Relaxed surfaces of Ba2SrV2O8 (R3m)

Miller indices refer to the conventional cell with roughly a = 5.8 Å, c = 21.2 Å. A slab's termination, or an adsorbate's site, needn't be the most stable one. Unless it was free, the lattice is the bulk crystal's, which may come from another functional.

A (01-15) slab (6 Ba, 24 O, 3 Sr and 6 V atoms), relaxed in r2SCAN with the first 13 atoms held:
39
Lattice="5.7279 0 0 2.8639 10.8181 0 0 0 24.5375" pbc="T T F"
O 2.864 3.363 9.804
O 1.465 0.169 9.895
O 4.262 0.169 9.895
O 2.864 6.081 10.534
V 5.728 10.736 10.849
Ba 5.728 6.466 10.918
Ba 5.728 2.195 10.983
V 2.864 4.466 11.111
Sr 2.864 8.757 11.068
O 5.728 9.136 11.458
O 2.864 1.009 12.143
O 1.472 4.239 12.088
O 4.256 4.239 12.088
O 6.252 7.32 6.677
O 1.425 3.693 6.788
O 4.26 3.914 6.871
O 5.83 10.053 7.301
V 5.716 3.619 7.675
Ba 2.656 5.868 7.767
Ba 2.939 10.21 7.799
Sr 2.952 1.921 7.876
V 5.868 8.402 7.876
O 5.575 1.96 8.199
O 4.347 8.025 8.629
O 5.88 4.677 9.02
O 7.164 8.19 9.011
O 4.027 7.144 12.946
O 2.952 10.475 12.865
O 6.965 6.943 13.622
O 5.644 2.382 13.855
Sr 5.595 4.914 13.992
V 2.884 6.786 14.201
Ba 5.435 9.208 14.227
V 5.645 0.661 14.258
Ba 2.793 2.476 14.268
O 3.206 5.17 14.769
O 4.184 0.365 15.042
O 1.284 0.46 15.215
O 3.236 7.917 15.352

A (01-15) slab (6 Ba, 24 O, 3 Sr and 6 V atoms), relaxed in r2SCAN with the first 13 atoms held:
39
Lattice="5.7279 0 0 2.8639 10.8181 0 0 0 24.5375" pbc="T T F"
O 6.252 7.32 6.682
O 1.425 3.693 6.792
O 4.26 3.914 6.875
O 5.83 10.053 7.305
V 5.716 3.619 7.679
Ba 2.656 5.868 7.771
Ba 2.939 10.21 7.803
Sr 2.952 1.921 7.88
V 5.868 8.402 7.88
O 5.575 1.96 8.203
O 4.347 8.025 8.633
O 5.88 4.677 9.024
O 7.164 8.19 9.015
O 2.773 3.335 9.811
O 4.201 0.183 9.942
O 4.252 10.783 10.022
O 2.771 6.064 10.462
Ba 5.643 6.534 10.803
V 5.711 10.736 10.94
Ba 5.744 2.149 11.026
V 2.814 4.464 11.086
Sr 2.779 8.828 11.179
O 5.889 9.177 11.66
O 4.286 4.275 11.934
O 2.798 1.155 12.097
O 1.471 4.232 12.124
O 3.963 7.186 12.933
O 2.965 10.543 12.912
O 6.926 6.961 13.68
O 5.591 2.414 13.901
Sr 5.552 4.936 13.908
V 2.851 6.789 14.208
V 5.615 0.7 14.316
Ba 2.751 2.501 14.302
Ba 5.395 9.181 14.36
O 3.192 5.164 14.729
O 4.14 0.374 15.065
O 1.242 0.497 15.289
O 3.223 7.889 15.388

A (01-15) slab with H added as an adsorbate (6 Ba, 1 H, 24 O, 3 Sr and 6 V atoms, net moment 1 μB), relaxed in r2SCAN with the first 13 atoms held:
40
Lattice="5.7279 0 0 2.8639 10.8181 0 0 0 24.5375" pbc="T T F"
O 6.252 7.32 6.682
O 1.425 3.693 6.792
O 4.26 3.914 6.875
O 5.83 10.053 7.305
V 5.716 3.619 7.679
Ba 2.656 5.868 7.771
Ba 2.939 10.21 7.803
Sr 2.952 1.921 7.88
V 5.868 8.402 7.88
O 5.575 1.96 8.203
O 4.347 8.025 8.633
O 5.88 4.677 9.024
O 7.164 8.19 9.015
O 2.744 3.33 9.823
O 4.083 0.291 9.864
O 4.153 10.75 10.07
O 2.763 6.068 10.469
Ba 5.596 6.541 10.794
V 5.661 10.735 10.906
Ba 5.7 2.151 11.029
V 2.781 4.465 11.091
Sr 2.76 8.752 11.25
O 5.913 9.164 11.575
O 4.242 4.257 11.95
O 2.75 1.082 12.142
O 1.438 4.245 12.132
O 4.024 7.2 12.979
O 2.898 10.504 12.978
O 6.94 7.039 13.695
O 5.573 2.416 13.893
Sr 5.526 4.99 13.884
Ba 5.432 9.287 14.208
Ba 2.744 2.521 14.293
V 2.829 6.721 14.255
V 5.603 0.717 14.354
O 3.219 5.118 14.813
O 4.151 0.413 15.157
O 1.249 0.529 15.302
O 3.456 7.995 15.512
H 3.031 8.045 16.372

A (01-15) slab with H added as an adsorbate (6 Ba, 1 H, 24 O, 3 Sr and 6 V atoms, net moment 1 μB), relaxed in r2SCAN with the first 13 atoms held:
40
Lattice="5.7279 0 0 2.8639 10.8181 0 0 0 24.5375" pbc="T T F"
O 3.236 7.917 6.682
O 1.284 0.46 6.818
O 4.184 0.365 6.991
O 3.206 5.17 7.265
V 5.645 0.661 7.775
Ba 2.793 2.476 7.765
V 2.884 6.786 7.833
Ba 5.435 9.208 7.807
Sr 5.595 4.914 8.042
O 5.644 2.382 8.178
O 6.965 6.943 8.412
O 4.027 7.144 9.088
O 2.952 10.475 9.169
O 2.739 1.043 9.925
O 1.511 4.219 9.904
O 4.338 4.251 10.081
O 5.989 9.105 10.428
Sr 2.765 8.716 10.833
V 2.864 4.458 10.925
Ba 5.803 2.102 11.064
V 5.707 10.661 11.119
Ba 5.682 6.482 11.291
O 2.833 6.064 11.568
O 4.212 10.602 11.966
O 4.123 0.249 12.163
O 2.822 3.341 12.199
O 7.143 8.196 13.033
O 6.038 4.839 13.27
O 4.41 7.874 13.653
O 5.999 1.9 13.807
Sr 2.85 1.797 14.1
Ba 2.969 10.187 14.229
Ba 2.697 5.849 14.252
V 5.944 8.374 14.276
V 5.68 3.604 14.426
O 5.837 10.045 14.76
O 4.123 3.652 15.093
O 6.525 7.39 15.493
O 1.44 3.386 15.595
H 1.495 3.865 16.426

A (01-15) slab with H added as an adsorbate (6 Ba, 1 H, 24 O, 3 Sr and 6 V atoms, net moment 1 μB), relaxed in r2SCAN with the first 13 atoms held:
40
Lattice="5.7279 0 0 2.8639 10.8181 0 0 0 24.5375" pbc="T T F"
O 6.252 7.32 6.682
O 1.425 3.693 6.792
O 4.26 3.914 6.875
O 5.83 10.053 7.305
V 5.716 3.619 7.679
Ba 2.656 5.868 7.771
Ba 2.939 10.21 7.803
Sr 2.952 1.921 7.88
V 5.868 8.402 7.88
O 5.575 1.96 8.203
O 4.347 8.025 8.633
O 5.88 4.677 9.024
O 7.164 8.19 9.015
O 2.775 3.334 9.809
O 4.252 0.158 9.949
O 4.293 10.805 10.012
O 2.775 6.068 10.455
Ba 5.654 6.515 10.818
V 5.748 10.729 10.932
Ba 5.747 2.151 11.055
V 2.814 4.467 11.08
Sr 2.81 8.821 11.155
O 5.915 9.161 11.646
O 4.283 4.277 11.93
O 2.874 1.144 12.092
O 1.467 4.241 12.114
O 3.911 7.174 12.933
O 3.129 10.436 12.983
O 6.888 6.934 13.724
Sr 5.531 4.869 13.933
O 5.613 2.422 13.962
V 2.821 6.783 14.228
V 5.5 0.617 14.312
Ba 2.687 2.514 14.289
Ba 5.356 9.133 14.284
O 3.173 5.164 14.756
O 3.978 0.378 15.023
O 3.209 7.903 15.397
O 1.198 0.572 15.58
H 0.951 0.112 16.388

A (01-15) slab with H added as an adsorbate (6 Ba, 1 H, 24 O, 3 Sr and 6 V atoms, net moment 1 μB), relaxed in r2SCAN with the first 13 atoms held:
40
Lattice="5.7279 0 0 2.8639 10.8181 0 0 0 24.5375" pbc="T T F"
O 3.236 7.917 6.682
O 1.284 0.46 6.818
O 4.184 0.365 6.991
O 3.206 5.17 7.265
V 5.645 0.661 7.775
Ba 2.793 2.476 7.765
V 2.884 6.786 7.833
Ba 5.435 9.208 7.807
Sr 5.595 4.914 8.042
O 5.644 2.382 8.178
O 6.965 6.943 8.412
O 4.027 7.144 9.088
O 2.952 10.475 9.169
O 2.753 1.051 9.922
O 1.5 4.216 9.934
O 4.326 4.236 10.09
O 5.969 9.097 10.421
Sr 2.761 8.73 10.828
V 2.86 4.452 10.945
Ba 5.801 2.091 11.057
V 5.717 10.658 11.109
Ba 5.683 6.481 11.293
O 2.832 6.059 11.575
O 4.233 10.627 11.981
O 4.163 0.199 12.126
O 2.807 3.354 12.247
O 7.218 8.192 13.032
O 5.824 4.874 13.303
O 4.493 7.873 13.683
O 5.672 1.878 13.834
Sr 3.122 1.795 14.117
Ba 3.06 10.169 14.238
Ba 2.77 5.829 14.252
V 6.032 8.379 14.286
V 5.945 3.58 14.447
O 5.917 10.054 14.761
O 1.704 3.527 15.252
O 4.343 3.583 15.474
O 6.636 7.417 15.509
H 4.367 3.89 16.382

A (01-15) slab with H added as an adsorbate (6 Ba, 1 H, 24 O, 3 Sr and 6 V atoms, net moment 1 μB), relaxed in r2SCAN with the first 13 atoms held:
40
Lattice="5.7279 0 0 2.8639 10.8181 0 0 0 24.5375" pbc="T T F"
O 6.252 7.32 6.682
O 1.425 3.693 6.792
O 4.26 3.914 6.875
O 5.83 10.053 7.305
V 5.716 3.619 7.679
Ba 2.656 5.868 7.771
Ba 2.939 10.21 7.803
Sr 2.952 1.921 7.88
V 5.868 8.402 7.88
O 5.575 1.96 8.203
O 4.347 8.025 8.633
O 5.88 4.677 9.024
O 7.164 8.19 9.015
O 2.784 3.321 9.827
O 4.146 0.228 9.919
O 4.203 10.793 10.044
O 2.78 6.065 10.459
Ba 5.641 6.515 10.799
V 5.681 10.725 10.929
Ba 5.706 2.143 11.074
V 2.805 4.464 11.088
Sr 2.773 8.798 11.177
O 5.858 9.141 11.591
O 4.257 4.267 11.969
O 1.453 4.245 12.112
O 2.772 1.067 12.17
O 3.998 7.193 12.936
O 2.825 10.438 12.963
O 6.959 6.991 13.654
Sr 5.569 4.936 13.924
O 5.595 2.474 13.972
V 2.874 6.844 14.215
Ba 5.433 9.207 14.237
V 5.728 0.682 14.34
Ba 2.806 2.577 14.286
O 3.205 5.235 14.778
O 1.432 0.579 15.241
O 4.161 0.438 15.394
O 3.234 7.993 15.362
H 4.364 0.069 16.26

A (01-15) slab with H added as an adsorbate (6 Ba, 1 H, 24 O, 3 Sr and 6 V atoms, net moment 1 μB), relaxed in r2SCAN with the first 13 atoms held:
40
Lattice="5.7279 0 0 2.8639 10.8181 0 0 0 24.5375" pbc="T T F"
O 3.236 7.917 6.682
O 1.284 0.46 6.818
O 4.184 0.365 6.991
O 3.206 5.17 7.265
V 5.645 0.661 7.775
Ba 2.793 2.476 7.765
V 2.884 6.786 7.833
Ba 5.435 9.208 7.807
Sr 5.595 4.914 8.042
O 5.644 2.382 8.178
O 6.965 6.943 8.412
O 4.027 7.144 9.088
O 2.952 10.475 9.169
O 1.488 4.194 9.918
O 2.733 1.077 9.957
O 4.309 4.222 10.054
O 5.991 9.141 10.436
Sr 2.75 8.692 10.824
V 2.852 4.443 10.92
Ba 5.756 2.091 11.019
V 5.677 10.683 11.144
Ba 5.686 6.506 11.307
O 2.821 6.053 11.533
O 4.158 10.593 11.948
O 4.057 0.291 12.229
O 2.827 3.371 12.244
O 7.176 8.135 13.015
O 5.857 4.729 13.19
O 4.464 7.819 13.612
O 5.972 1.908 13.781
Sr 2.893 1.853 14.154
Ba 2.804 5.74 14.212
V 5.934 8.479 14.247
Ba 2.955 10.083 14.222
V 5.808 3.529 14.42
O 5.691 10.126 14.766
O 4.306 3.621 15.202
O 1.451 3.735 15.374
O 7.195 7.782 15.573
H 6.842 7.718 16.465

A (01-15) slab (6 Ba, 24 O, 3 Sr and 6 V atoms), relaxed in r2SCAN with the first 13 atoms held:
39
Lattice="5.7279 0 0 2.8639 10.8181 0 0 0 24.5375" pbc="T T F"
O 3.236 7.917 6.682
O 1.284 0.46 6.818
O 4.184 0.365 6.991
O 3.206 5.17 7.265
V 5.645 0.661 7.775
Ba 2.793 2.476 7.765
V 2.884 6.786 7.833
Ba 5.435 9.208 7.807
Sr 5.595 4.914 8.042
O 5.644 2.382 8.178
O 6.965 6.943 8.412
O 4.027 7.144 9.088
O 2.952 10.475 9.169
O 2.723 1.047 9.929
O 1.499 4.221 9.933
O 4.319 4.245 10.073
O 5.996 9.117 10.427
Sr 2.757 8.696 10.805
V 2.861 4.443 10.949
Ba 5.784 2.097 11.023
V 5.694 10.666 11.128
Ba 5.681 6.469 11.305
O 2.837 6.04 11.602
O 4.184 10.574 11.953
O 4.09 0.28 12.186
O 2.839 3.31 12.217
O 7.163 8.219 12.998
O 5.947 4.678 13.151
O 4.462 7.822 13.701
O 5.951 1.871 13.769
Sr 2.952 1.83 14.149
Ba 3.018 10.097 14.225
Ba 2.745 5.759 14.349
V 5.995 8.384 14.272
V 5.833 3.502 14.397
O 5.838 10.06 14.737
O 4.32 3.637 15.152
O 1.472 3.66 15.362
O 6.65 7.458 15.49
